Relaxed structures: Fm-3m PrN(100) on F-43m InP(100)

5 cells of PrN(100) on 4 of InP(100), with [031] along [01-1]; the film is strained by +1.2% and +1.2% in the plane and −0.5% along its normal. The learned potential PET-MAD placed the film on the substrate, for up to three pairs of terminations. DFT then relaxed up to 6 Å on each side of the interface, with the rest of the substrate held and the rest of the film rigid, and the same atoms of each slab alone.

The interface (32 In, 45 N, 32 P and 45 Pr atoms), relaxed in r2SCAN+rVV10:
154
Lattice="0 8.3241 0 -8.3241 0 0 0 0 60.48" pbc="T T F"
P -4.158 2.026 7.139
P -8.32 6.188 7.139
In -5.768 2.087 8.961
In -2.56 2.091 8.972
In -1.606 6.25 8.961
In -6.722 6.253 8.972
P -6.248 0.008 10.373
P -2.081 0.005 10.369
P -6.243 4.167 10.369
P -2.086 4.17 10.373
In -0.003 0.025 11.868
In -0.002 4.137 11.864
In -4.165 4.187 11.868
In -4.164 8.3 11.864
P -4.162 2.081 13.332
P 0 2.081 13.332
P -4.162 6.243 13.332
P 0 6.243 13.332
In -6.243 2.081 14.804
In -2.081 2.081 14.804
In -6.243 6.243 14.804
In -2.081 6.243 14.804
P -6.243 0 16.275
P -2.081 0 16.275
P -6.243 4.162 16.275
P -2.081 4.162 16.275
In -4.162 0 17.747
In 0 0 17.747
In -4.162 4.162 17.747
In 0 4.162 17.747
P -4.162 2.081 19.218
P 0 2.081 19.218
P -4.162 6.243 19.218
P 0 6.243 19.218
In -6.243 2.081 20.69
In -2.081 2.081 20.69
In -6.243 6.243 20.69
In -2.081 6.243 20.69
P -6.243 0 22.161
P -2.081 0 22.161
P -6.243 4.162 22.161
P -2.081 4.162 22.161
In -4.162 0 23.633
In 0 0 23.633
In -4.162 4.162 23.633
In 0 4.162 23.633
P -4.162 2.081 25.104
P 0 2.081 25.104
P -4.162 6.243 25.104
P 0 6.243 25.104
In -6.236 2.11 26.609
In -2.086 2.111 26.607
In -2.096 6.169 26.553
In -6.237 6.252 26.573
P -2.148 8.285 27.941
P -6.298 0.018 28.075
P -6.269 4.192 28.102
P -2.218 4.159 28.178
In -0.114 7.675 29.348
In -0.077 4.659 29.498
In -4.203 7.886 29.453
In -4.305 4.923 29.614
P -2.752 0.956 31.111
P -7.702 2.601 31.052
Pr -5.369 1.787 32.584
Pr -2.055 3.56 32.596
Pr -6.985 5.191 32.617
Pr -3.686 6.732 32.628
Pr -0.332 0.006 32.671
N -4.533 4.273 32.697
N -2.968 0.917 32.813
N -7.95 2.601 32.767
N -1.302 5.909 32.795
N -6.285 7.58 32.774
N -2.06 3.452 35.148
N -7.037 5.102 35.136
N -0.401 0.127 35.168
Pr -2.886 0.953 35.205
N -5.391 1.798 35.157
Pr -7.882 2.611 35.181
Pr -4.557 4.267 35.188
Pr -1.219 5.931 35.216
N -3.734 6.776 35.181
Pr -6.181 7.612 35.203
Pr -0.392 0.114 37.782
N -2.889 0.946 37.782
Pr -5.387 1.779 37.782
N -7.884 2.611 37.782
Pr -2.057 3.444 37.782
N -4.554 4.276 37.782
Pr -7.052 5.108 37.782
N -1.225 5.941 37.782
Pr -3.722 6.773 37.782
N -6.219 7.606 37.782
N -0.392 0.114 40.371
Pr -2.889 0.946 40.371
N -5.387 1.779 40.371
Pr -7.884 2.611 40.371
N -2.057 3.444 40.371
Pr -4.554 4.276 40.371
N -7.052 5.108 40.371
Pr -1.225 5.941 40.371
N -3.722 6.773 40.371
Pr -6.219 7.606 40.371
Pr -0.392 0.114 42.96
N -2.889 0.946 42.96
Pr -5.387 1.779 42.96
N -7.884 2.611 42.96
Pr -2.057 3.444 42.96
N -4.554 4.276 42.96
Pr -7.052 5.108 42.96
N -1.225 5.941 42.96
Pr -3.722 6.773 42.96
N -6.219 7.606 42.96
N -0.392 0.114 45.549
Pr -2.889 0.946 45.549
N -5.387 1.779 45.549
Pr -7.884 2.611 45.549
N -2.057 3.444 45.549
Pr -4.554 4.276 45.549
N -7.052 5.108 45.549
Pr -1.225 5.941 45.549
N -3.722 6.773 45.549
Pr -6.219 7.606 45.549
Pr -0.392 0.114 48.138
N -2.889 0.946 48.138
Pr -5.387 1.779 48.138
N -7.884 2.611 48.138
Pr -2.057 3.444 48.138
N -4.554 4.276 48.138
Pr -7.052 5.108 48.138
N -1.225 5.941 48.138
Pr -3.722 6.773 48.138
N -6.219 7.606 48.138
Pr -2.886 0.946 50.746
Pr -7.88 2.611 50.746
Pr -4.551 4.276 50.746
Pr -1.221 5.94 50.746
Pr -6.215 7.605 50.746
N -0.394 0.114 50.831
N -5.389 1.779 50.831
N -2.059 3.444 50.831
N -7.054 5.109 50.831
N -3.724 6.774 50.831
N -2.885 0.939 53.184
N -7.88 2.604 53.184
N -4.55 4.269 53.184
N -1.22 5.934 53.184
N -6.215 7.599 53.184
Pr -0.391 0.112 53.281
Pr -5.385 1.777 53.281
Pr -2.055 3.442 53.281
Pr -7.05 5.106 53.281
Pr -3.72 6.771 53.281

The strained slab of Fm-3m PrN(100) alone (45 N and 45 Pr atoms), relaxed in r2SCAN+rVV10:
90
Lattice="0 8.3241 0 -8.3241 0 0 0 0 34.56" pbc="T T F"
Pr -0.507 0.129 6.996
Pr -5.501 1.792 6.996
Pr -2.172 3.458 6.996
Pr -7.167 5.123 6.996
Pr -3.837 6.786 6.997
N -2.958 0.93 7.089
N -7.953 2.592 7.089
N -4.622 4.259 7.089
N -1.292 5.922 7.089
N -6.287 7.588 7.088
N -0.495 0.122 9.449
N -5.489 1.786 9.449
N -2.16 3.451 9.45
N -7.155 5.116 9.449
N -3.825 6.78 9.449
Pr -2.995 0.953 9.505
Pr -7.99 2.617 9.505
Pr -4.66 4.282 9.505
Pr -1.33 5.947 9.505
Pr -6.325 7.612 9.505
Pr -0.494 0.119 12.107
N -2.991 0.951 12.107
Pr -5.488 1.784 12.107
N -7.986 2.616 12.107
Pr -2.159 3.448 12.107
N -4.656 4.281 12.107
Pr -7.153 5.113 12.107
N -1.326 5.946 12.107
Pr -3.824 6.778 12.107
N -6.321 7.611 12.107
N -0.494 0.119 14.696
Pr -2.991 0.951 14.696
N -5.488 1.784 14.696
Pr -7.986 2.616 14.696
N -2.159 3.448 14.696
Pr -4.656 4.281 14.696
N -7.153 5.113 14.696
Pr -1.326 5.946 14.696
N -3.824 6.778 14.696
Pr -6.321 7.611 14.696
Pr -0.494 0.119 17.285
N -2.991 0.951 17.285
Pr -5.488 1.784 17.285
N -7.986 2.616 17.285
Pr -2.159 3.448 17.285
N -4.656 4.281 17.285
Pr -7.153 5.113 17.285
N -1.326 5.946 17.285
Pr -3.824 6.778 17.285
N -6.321 7.611 17.285
N -0.494 0.119 19.873
Pr -2.991 0.951 19.873
N -5.488 1.784 19.873
Pr -7.986 2.616 19.873
N -2.159 3.448 19.873
Pr -4.656 4.281 19.873
N -7.153 5.113 19.873
Pr -1.326 5.946 19.873
N -3.824 6.778 19.873
Pr -6.321 7.611 19.873
Pr -0.494 0.119 22.462
N -2.991 0.951 22.462
Pr -5.488 1.784 22.462
N -7.986 2.616 22.462
Pr -2.159 3.448 22.462
N -4.656 4.281 22.462
Pr -7.153 5.113 22.462
N -1.326 5.946 22.462
Pr -3.824 6.778 22.462
N -6.321 7.611 22.462
Pr -2.987 0.951 25.071
Pr -7.982 2.616 25.071
Pr -4.652 4.28 25.071
Pr -1.323 5.945 25.071
Pr -6.317 7.61 25.071
N -0.496 0.119 25.156
N -5.491 1.784 25.156
N -2.161 3.449 25.156
N -7.155 5.114 25.156
N -3.826 6.778 25.156
N -2.987 0.944 27.509
N -7.981 2.609 27.509
N -4.652 4.274 27.509
N -1.322 5.939 27.509
N -6.316 7.604 27.509
Pr -0.492 0.117 27.606
Pr -5.487 1.782 27.606
Pr -2.157 3.447 27.606
Pr -7.151 5.111 27.606
Pr -3.822 6.776 27.606

The interface (32 In, 45 N, 32 P and 45 Pr atoms), relaxed in r2SCAN+rVV10:
154
Lattice="0 8.3241 0 -8.3241 0 0 0 0 60.48" pbc="T T F"
In -0.001 0.005 7.93
In -4.163 4.167 7.93
P -4.161 1.784 8.135
P 0.001 2.387 8.137
P -8.323 5.946 8.135
P -4.161 6.549 8.137
In -6.242 2.08 9.69
In -2.084 2.08 9.691
In -6.247 6.242 9.691
In -2.08 6.242 9.69
P -6.236 4.16 11.178
P -2.088 4.161 11.178
P -6.25 8.323 11.178
P -2.074 8.322 11.178
In -4.162 0 12.642
In 0 0 12.642
In -4.162 4.162 12.642
In 0 4.162 12.642
P -4.162 2.081 14.113
P 0 2.081 14.113
P -4.162 6.243 14.113
P 0 6.243 14.113
In -6.243 2.081 15.585
In -2.081 2.081 15.585
In -6.243 6.243 15.585
In -2.081 6.243 15.585
P -6.243 0 17.056
P -2.081 0 17.056
P -6.243 4.162 17.056
P -2.081 4.162 17.056
In -4.162 0 18.527
In 0 0 18.527
In -4.162 4.162 18.527
In 0 4.162 18.527
P -4.162 2.081 19.999
P 0 2.081 19.999
P -4.162 6.243 19.999
P 0 6.243 19.999
In -6.243 2.081 21.471
In -2.081 2.081 21.471
In -6.243 6.243 21.471
In -2.081 6.243 21.471
P -6.243 0 22.942
P -2.081 0 22.942
P -6.243 4.162 22.942
P -2.081 4.162 22.942
In -4.162 0 24.414
In 0 0 24.414
In -4.162 4.162 24.414
In 0 4.162 24.414
P -8.268 2.084 25.815
P -4.222 2.078 25.815
P -8.288 6.237 25.962
P -4.2 6.249 25.963
In -2.083 2.082 27.125
In -6.245 2.08 27.361
In -2.081 6.242 27.424
In -6.245 6.239 27.584
P -1.655 0.132 28.777
P -2.51 4.031 28.778
P -6.211 0.148 29.058
P -6.28 4.006 29.061
In -3.859 0.907 29.66
In -0.31 3.243 29.661
Pr -1.195 0.284 31.824
N -3.789 1.307 31.816
Pr -6.254 2.066 31.807
N -0.379 2.842 31.817
Pr -2.99 3.861 31.822
Pr -7.869 5.51 31.949
Pr -4.644 6.962 31.948
N -5.323 4.674 32.125
N -2.079 6.237 32.063
N -7.168 7.804 32.124
N -6.252 2.072 34.345
N -1.288 0.443 34.406
Pr -3.721 1.242 34.395
Pr -0.461 2.902 34.393
N -2.892 3.704 34.405
N -7.922 5.357 34.398
N -4.581 7.114 34.399
Pr -5.445 4.519 34.475
Pr -2.092 6.234 34.459
Pr -7.062 7.949 34.477
Pr -1.258 0.408 37.032
N -3.755 1.24 37.032
Pr -6.252 2.073 37.032
N -0.425 2.905 37.032
Pr -2.923 3.738 37.032
N -5.42 4.57 37.032
Pr -7.917 5.402 37.032
N -2.09 6.235 37.032
Pr -4.588 7.067 37.032
N -7.085 7.9 37.032
N -1.258 0.408 39.62
Pr -3.755 1.24 39.62
N -6.252 2.073 39.62
Pr -0.425 2.905 39.62
N -2.923 3.738 39.62
Pr -5.42 4.57 39.62
N -7.917 5.402 39.62
Pr -2.09 6.235 39.62
N -4.588 7.067 39.62
Pr -7.085 7.9 39.62
Pr -1.258 0.408 42.209
N -3.755 1.24 42.209
Pr -6.252 2.073 42.209
N -0.425 2.905 42.209
Pr -2.923 3.738 42.209
N -5.42 4.57 42.209
Pr -7.917 5.402 42.209
N -2.09 6.235 42.209
Pr -4.588 7.067 42.209
N -7.085 7.9 42.209
N -1.258 0.408 44.798
Pr -3.755 1.24 44.798
N -6.252 2.073 44.798
Pr -0.425 2.905 44.798
N -2.923 3.738 44.798
Pr -5.42 4.57 44.798
N -7.917 5.402 44.798
Pr -2.09 6.235 44.798
N -4.588 7.067 44.798
Pr -7.085 7.9 44.798
Pr -1.258 0.408 47.387
N -3.755 1.24 47.387
Pr -6.252 2.073 47.387
N -0.425 2.905 47.387
Pr -2.923 3.738 47.387
N -5.42 4.57 47.387
Pr -7.917 5.402 47.387
N -2.09 6.235 47.387
Pr -4.588 7.067 47.387
N -7.085 7.9 47.387
Pr -3.751 1.24 49.995
Pr -0.422 2.905 49.995
Pr -5.416 4.57 49.995
Pr -2.087 6.234 49.995
Pr -7.081 7.899 49.995
N -1.26 0.408 50.081
N -6.254 2.073 50.081
N -2.925 3.738 50.081
N -7.919 5.403 50.081
N -4.59 7.067 50.081
N -3.751 1.233 52.433
N -0.421 2.898 52.433
N -5.415 4.563 52.433
N -2.086 6.228 52.433
N -7.08 7.893 52.433
Pr -1.256 0.406 52.531
Pr -6.251 2.071 52.531
Pr -2.921 3.736 52.531
Pr -7.915 5.4 52.531
Pr -4.586 7.065 52.531
